Relaxed crystal structures

Ni2V2O7 (P21/c), relaxed in r2SCAN+U:
{"group": "P2_1/c", "cell": {"a": 6.533, "b": 8.295, "c": 9.361, "beta": 99.97}, "sites": [["Ni", "4e", 0.1463, 0.1215, 0.4633], ["Ni", "4e", 0.3035, 0.1127, 0.1792], ["V", "4e", 0.1942, 0.0191, 0.8128], ["V", "4e", 0.362, 0.7404, 0.0315], ["O", "4e", 0.0282, 0.0836, 0.2477], ["O", "4e", 0.1467, 0.6206, 0.9933], ["O", "4e", 0.1691, 0.1307, 0.9599], ["O", "4e", 0.2557, 0.1416, 0.6813], ["O", "4e", 0.3207, 0.6256, 0.6519], ["O", "4e", 0.3961, 0.6305, 0.3763], ["O", "4e", 0.4272, 0.1262, 0.3949]]}

ZnNi9O10 (P-1), relaxed in r2SCAN+U:
{"group": "P-1", "cell": {"a": 5.137, "b": 5.924, "c": 6.625, "alpha": 102.82, "beta": 97.42, "gamma": 106.81}, "sites": [["Zn", "1a", 0, 0, 0], ["Ni", "1c", 0, 0.5, 0], ["Ni", "2i", 0.2002, 0.4004, 0.4005], ["Ni", "2i", 0.2008, 0.8998, 0.3998], ["Ni", "2i", 0.3988, 0.3, 0.7992], ["Ni", "2i", 0.3998, 0.7996, 0.7998], ["O", "2i", 0.0995, 0.4504, 0.7002], ["O", "2i", 0.1006, 0.9493, 0.6976], ["O", "2i", 0.3017, 0.3524, 0.101], ["O", "2i", 0.3025, 0.849, 0.1009], ["O", "2i", 0.5002, 0.7497, 0.5009]]}
